Relaxed structures from a DFT study of Al(CH3)Cl2 adsorbed on Ni(111)

They can include metastable forms and reference structures, such as a clean host or a free molecule. Learned potentials proposed many of the starting structures, and made any amorphous part.

A slab (AlCCl2H3Ni64, net moment 39.3 μB), relaxed in rev-vdW-DF2 with the first 32 atoms held:
71
Lattice="9.8909 0 0 -4.9455 8.5658 0 0 0 25" pbc="T T F"
Ni 0 0 6
Ni 2.473 0 6
Ni 4.946 0 6
Ni 7.418 0 6
Ni -1.236 2.141 6
Ni 1.236 2.141 6
Ni 3.709 2.141 6
Ni 6.182 2.141 6
Ni -2.473 4.283 6
Ni 0 4.283 6
Ni 2.473 4.283 6
Ni 4.946 4.283 6
Ni -3.709 6.424 6
Ni -1.236 6.424 6
Ni 1.236 6.424 6
Ni 3.709 6.424 6
Ni 0 1.428 8.019
Ni 2.473 1.428 8.019
Ni 4.946 1.428 8.019
Ni 7.418 1.428 8.019
Ni -1.236 3.569 8.019
Ni 1.236 3.569 8.019
Ni 3.709 3.569 8.019
Ni 6.182 3.569 8.019
Ni -2.473 5.71 8.019
Ni 0 5.71 8.019
Ni 2.473 5.71 8.019
Ni 4.946 5.71 8.019
Ni -3.709 7.852 8.019
Ni -1.236 7.852 8.019
Ni 1.236 7.852 8.019
Ni 3.709 7.852 8.019
Ni 1.242 0.712 10.03
Ni 3.713 0.709 10.027
Ni 6.186 0.709 10.032
Ni 8.662 0.715 10.027
Ni 0.002 2.864 10.04
Ni 2.475 2.854 10.026
Ni 4.953 2.854 10.027
Ni 7.426 2.852 10.012
Ni 1.233 4.99 10.043
Ni 3.711 4.994 10.032
Ni 6.188 4.997 10.012
Ni -2.46 7.127 10.04
Ni -0.004 7.13 10.043
Ni 2.476 7.135 10.027
Ni 4.954 7.136 10.026
Ni -1.213 5.005 10.087
Ni 2.464 0.014 12.018
Ni 4.966 0.018 12.018
Ni 7.431 0 12.028
Ni 1.25 2.119 12.018
Ni 3.723 2.143 12.02
Ni 6.188 2.143 12.026
Ni 8.639 2.129 12.015
Ni 2.505 4.282 12.019
Ni 4.955 4.279 12.026
Ni 7.396 4.265 12.002
Ni 1.268 6.437 12.006
Ni 3.72 6.426 12.027
Ni 6.165 6.411 12.015
Ni 4.945 8.561 12.024
Ni 0.025 4.258 12.142
Ni -1.241 6.45 12.144
Al -1.638 4.749 14.171
Cl 0.503 3.972 14.403
Cl -1.255 6.993 14.406
H 7.001 2.997 15.551
C 7.113 4.089 15.617
H 6.112 4.543 15.554
H -2.337 4.342 16.593

A slab (AlCCl2H3Ni64, net moment 39.3 μB), relaxed in rev-vdW-DF2 with the first 32 atoms held:
71
Lattice="9.8909 0 0 -4.9455 8.5658 0 0 0 25" pbc="T T F"
Ni 0 0 6
Ni 2.473 0 6
Ni 4.946 0 6
Ni 7.418 0 6
Ni -1.236 2.141 6
Ni 1.236 2.141 6
Ni 3.709 2.141 6
Ni 6.182 2.141 6
Ni -2.473 4.283 6
Ni 0 4.283 6
Ni 2.473 4.283 6
Ni 4.946 4.283 6
Ni -3.709 6.424 6
Ni -1.236 6.424 6
Ni 1.236 6.424 6
Ni 3.709 6.424 6
Ni 0 1.428 8.019
Ni 2.473 1.428 8.019
Ni 4.946 1.428 8.019
Ni 7.418 1.428 8.019
Ni -1.236 3.569 8.019
Ni 1.236 3.569 8.019
Ni 3.709 3.569 8.019
Ni 6.182 3.569 8.019
Ni -2.473 5.71 8.019
Ni 0 5.71 8.019
Ni 2.473 5.71 8.019
Ni 4.946 5.71 8.019
Ni -3.709 7.852 8.019
Ni -1.236 7.852 8.019
Ni 1.236 7.852 8.019
Ni 3.709 7.852 8.019
Ni 1.242 0.709 10.033
Ni 3.714 0.709 10.027
Ni 6.186 0.712 10.03
Ni 8.657 0.716 10.027
Ni 0.001 2.852 10.013
Ni 2.474 2.854 10.026
Ni 4.952 2.854 10.027
Ni 7.426 2.865 10.041
Ni 1.24 4.997 10.013
Ni 3.716 4.995 10.033
Ni 6.195 4.99 10.043
Ni -2.461 7.13 10.043
Ni -0.005 7.127 10.04
Ni 2.472 7.136 10.027
Ni 4.951 7.135 10.027
Ni -1.25 5.005 10.087
Ni 2.462 0.019 12.019
Ni 4.964 0.013 12.017
Ni 9.888 0.001 12.028
Ni -1.212 2.127 12.017
Ni 1.241 2.143 12.026
Ni 3.706 2.144 12.02
Ni 6.18 2.119 12.017
Ni 0.033 4.264 12.003
Ni 2.474 4.279 12.026
Ni 4.924 4.283 12.019
Ni 1.261 6.41 12.017
Ni 3.707 6.426 12.028
Ni 6.158 6.438 12.007
Ni 2.483 8.56 12.024
Ni 7.405 4.258 12.144
Ni -1.221 6.449 12.143
Al -0.821 4.762 14.172
Cl 6.935 3.981 14.411
Cl -1.209 7.003 14.408
H 0.432 3.008 15.547
H 1.332 4.548 15.534
C 0.33 4.101 15.608
H -0.102 4.363 16.587

A slab (AlCCl2H3Ni64, net moment 39 μB), relaxed in rev-vdW-DF2 with the first 32 atoms held:
71
Lattice="9.8909 0 0 -4.9455 8.5658 0 0 0 25" pbc="T T F"
Ni 0 0 6
Ni 2.473 0 6
Ni 4.946 0 6
Ni 7.418 0 6
Ni -1.236 2.141 6
Ni 1.236 2.141 6
Ni 3.709 2.141 6
Ni 6.182 2.141 6
Ni -2.473 4.283 6
Ni 0 4.283 6
Ni 2.473 4.283 6
Ni 4.946 4.283 6
Ni -3.709 6.424 6
Ni -1.236 6.424 6
Ni 1.236 6.424 6
Ni 3.709 6.424 6
Ni 0 1.428 8.019
Ni 2.473 1.428 8.019
Ni 4.946 1.428 8.019
Ni 7.418 1.428 8.019
Ni -1.236 3.569 8.019
Ni 1.236 3.569 8.019
Ni 3.709 3.569 8.019
Ni 6.182 3.569 8.019
Ni -2.473 5.71 8.019
Ni 0 5.71 8.019
Ni 2.473 5.71 8.019
Ni 4.946 5.71 8.019
Ni -3.709 7.852 8.019
Ni -1.236 7.852 8.019
Ni 1.236 7.852 8.019
Ni 3.709 7.852 8.019
Ni 1.239 0.711 10.025
Ni 3.718 0.713 10.025
Ni 6.196 0.701 10.048
Ni 8.648 0.704 10.044
Ni 0.004 2.852 10.03
Ni 2.48 2.856 10.027
Ni 7.421 2.852 10.023
Ni -1.23 4.998 10.025
Ni 1.244 4.991 10.006
Ni 3.715 4.998 10.035
Ni 6.181 4.998 10.038
Ni -0.002 7.142 10.006
Ni 4.947 7.131 10.037
Ni 4.952 2.869 10.051
Ni -2.484 7.128 10.053
Ni 2.497 7.141 10.071
Ni 0.026 0.03 12.001
Ni 2.488 0.016 12.026
Ni 1.247 2.144 12.029
Ni 3.705 2.13 12.025
Ni 6.186 2.137 12.014
Ni -1.219 2.154 12.016
Ni -2.434 4.267 12.008
Ni 0.007 4.281 12.029
Ni 2.442 4.272 12.017
Ni -1.219 6.424 12.025
Ni 1.193 6.409 11.979
Ni -0.014 8.556 12.022
Ni 4.955 4.23 12.076
Ni -3.655 6.448 12.072
Ni 3.685 6.422 12.099
Ni 7.418 0.02 12.163
Cl 5.021 5.701 13.857
Al 2.155 6.649 14.061
Cl 7.551 0.251 14.515
H 1.961 4.553 15.509
C 1.888 5.633 15.707
H 0.886 5.84 16.112
H 2.634 5.91 16.467

A slab (AlCCl2H3Ni64, net moment 39 μB), relaxed in rev-vdW-DF2 with the first 32 atoms held:
71
Lattice="9.8909 0 0 -4.9455 8.5658 0 0 0 25" pbc="T T F"
Ni 0 0 6
Ni 2.473 0 6
Ni 4.946 0 6
Ni 7.418 0 6
Ni -1.236 2.141 6
Ni 1.236 2.141 6
Ni 3.709 2.141 6
Ni 6.182 2.141 6
Ni -2.473 4.283 6
Ni 0 4.283 6
Ni 2.473 4.283 6
Ni 4.946 4.283 6
Ni -3.709 6.424 6
Ni -1.236 6.424 6
Ni 1.236 6.424 6
Ni 3.709 6.424 6
Ni 0 1.428 8.019
Ni 2.473 1.428 8.019
Ni 4.946 1.428 8.019
Ni 7.418 1.428 8.019
Ni -1.236 3.569 8.019
Ni 1.236 3.569 8.019
Ni 3.709 3.569 8.019
Ni 6.182 3.569 8.019
Ni -2.473 5.71 8.019
Ni 0 5.71 8.019
Ni 2.473 5.71 8.019
Ni 4.946 5.71 8.019
Ni -3.709 7.852 8.019
Ni -1.236 7.852 8.019
Ni 1.236 7.852 8.019
Ni 3.709 7.852 8.019
Ni 1.245 0.71 10.006
Ni 3.712 0.707 10.027
Ni 6.187 0.706 10.025
Ni 8.65 0.714 10.006
Ni 0.002 2.849 10.025
Ni 2.478 2.853 10.03
Ni 4.949 2.854 10.025
Ni -1.238 4.997 10.038
Ni 1.241 4.996 10.023
Ni 3.715 5.007 10.044
Ni 6.188 4.999 10.037
Ni -2.471 7.132 10.035
Ni 2.491 7.132 10.047
Ni 7.421 2.87 10.053
Ni -0.008 7.126 10.051
Ni 4.955 7.115 10.071
Ni -0.008 0.045 11.979
Ni 2.467 0.032 12.017
Ni 4.954 0.009 12.025
Ni 7.42 0.017 12.022
Ni -1.228 2.126 12.024
Ni 1.242 2.136 12.029
Ni 3.712 2.13 12.029
Ni 6.176 2.119 12.026
Ni 4.933 4.245 12.001
Ni 0.033 4.257 12.008
Ni 2.471 4.262 12.016
Ni 1.242 6.423 12.014
Ni 7.425 4.224 12.072
Ni -3.719 6.446 12.1
Ni -1.186 6.443 12.076
Ni 3.692 6.414 12.163
Cl -2.427 5.649 13.857
Al 5.211 7.658 14.061
Cl 3.559 6.184 14.515
H 1.984 0.307 15.51
C -3.933 8.397 15.707
H 0.332 0.596 16.112
H -3.802 7.613 16.467

A slab (AlCCl2H3Ni64, net moment 39.3 μB), relaxed in rev-vdW-DF2 with the first 32 atoms held:
71
Lattice="9.8909 0 0 -4.9455 8.5658 0 0 0 25" pbc="T T F"
Ni 0 0 6
Ni 2.473 0 6
Ni 4.946 0 6
Ni 7.418 0 6
Ni -1.236 2.141 6
Ni 1.236 2.141 6
Ni 3.709 2.141 6
Ni 6.182 2.141 6
Ni -2.473 4.283 6
Ni 0 4.283 6
Ni 2.473 4.283 6
Ni 4.946 4.283 6
Ni -3.709 6.424 6
Ni -1.236 6.424 6
Ni 1.236 6.424 6
Ni 3.709 6.424 6
Ni 0 1.428 8.019
Ni 2.473 1.428 8.019
Ni 4.946 1.428 8.019
Ni 7.418 1.428 8.019
Ni -1.236 3.569 8.019
Ni 1.236 3.569 8.019
Ni 3.709 3.569 8.019
Ni 6.182 3.569 8.019
Ni -2.473 5.71 8.019
Ni 0 5.71 8.019
Ni 2.473 5.71 8.019
Ni 4.946 5.71 8.019
Ni -3.709 7.852 8.019
Ni -1.236 7.852 8.019
Ni 1.236 7.852 8.019
Ni 3.709 7.852 8.019
Ni 1.242 0.712 10.029
Ni 3.716 0.722 10.047
Ni 6.187 0.714 10.02
Ni 8.659 0.708 10.025
Ni 2.492 2.839 10.043
Ni 0.012 2.853 10.026
Ni 7.423 2.861 10.037
Ni -1.239 4.985 10.04
Ni 1.232 4.997 10.004
Ni 3.726 4.987 10.028
Ni 6.19 4.993 10.031
Ni -2.476 7.133 10.04
Ni 0.001 7.136 10.023
Ni 2.48 7.13 10.023
Ni 4.958 7.128 10.048
Ni 4.941 2.857 10.065
Ni -0.002 0.002 12.024
Ni -1.215 2.123 12.021
Ni 1.229 2.139 12.029
Ni 6.213 2.099 12.006
Ni 0.018 4.277 12.02
Ni 2.442 4.294 11.978
Ni -1.202 6.433 12.011
Ni 1.237 6.418 12.024
Ni 3.681 6.43 12.03
Ni 0.019 8.548 12.016
Ni -2.474 8.562 12.013
Ni 2.484 8.552 12.023
Ni -2.435 4.256 12.076
Ni 4.934 4.298 12.086
Ni -3.703 6.451 12.085
Ni 3.711 2.121 12.165
Cl 6.265 4.977 13.9
Al 3.433 4.162 14.064
Cl 3.85 1.986 14.518
H 3.239 6.265 15.499
C 3.139 5.188 15.699
H 2.121 5.003 16.075
H 3.857 4.9 16.481

A slab (AlCCl2H3Ni64, net moment 39 μB), relaxed in rev-vdW-DF2 with the first 32 atoms held:
71
Lattice="9.8909 0 0 -4.9455 8.5658 0 0 0 25" pbc="T T F"
Ni 0 0 6
Ni 2.473 0 6
Ni 4.946 0 6
Ni 7.418 0 6
Ni -1.236 2.141 6
Ni 1.236 2.141 6
Ni 3.709 2.141 6
Ni 6.182 2.141 6
Ni -2.473 4.283 6
Ni 0 4.283 6
Ni 2.473 4.283 6
Ni 4.946 4.283 6
Ni -3.709 6.424 6
Ni -1.236 6.424 6
Ni 1.236 6.424 6
Ni 3.709 6.424 6
Ni 0 1.428 8.019
Ni 2.473 1.428 8.019
Ni 4.946 1.428 8.019
Ni 7.418 1.428 8.019
Ni -1.236 3.569 8.019
Ni 1.236 3.569 8.019
Ni 3.709 3.569 8.019
Ni 6.182 3.569 8.019
Ni -2.473 5.71 8.019
Ni 0 5.71 8.019
Ni 2.473 5.71 8.019
Ni 4.946 5.71 8.019
Ni -3.709 7.852 8.019
Ni -1.236 7.852 8.019
Ni 1.236 7.852 8.019
Ni 3.709 7.852 8.019
Ni 3.715 0.703 10.038
Ni 8.664 0.715 10.025
Ni 7.425 2.844 10.007
Ni 0.002 2.866 10.046
Ni 2.475 2.851 10.023
Ni 4.954 2.851 10.025
Ni 1.231 4.989 10.043
Ni 3.713 4.994 10.03
Ni 6.186 4.998 10.006
Ni -2.464 7.134 10.035
Ni 0 7.134 10.038
Ni 2.477 7.134 10.025
Ni 4.954 7.136 10.026
Ni 1.256 0.704 10.051
Ni 6.174 0.7 10.053
Ni -1.216 5.008 10.072
Ni 1.241 2.136 12.013
Ni 6.196 2.147 12.025
Ni 8.644 2.129 12.022
Ni 3.72 2.171 12.007
Ni 7.387 4.245 11.982
Ni 2.499 4.281 12.017
Ni 4.953 4.279 12.028
Ni 1.282 6.422 12.002
Ni 3.722 6.421 12.028
Ni 6.16 6.396 12.015
Ni 2.502 8.563 12.026
Ni 4.938 8.561 12.024
Ni 2.435 0.022 12.077
Ni 5.001 0.022 12.072
Ni -1.244 6.395 12.103
Ni 0.025 4.264 12.16
Cl -1.202 7.914 13.856
Al -1.79 4.942 14.061
Cl 0.314 4.255 14.514
H 6.19 5.83 15.505
C -2.805 5.224 15.705
H 6.76 4.254 16.11
H -2.192 5.73 16.466
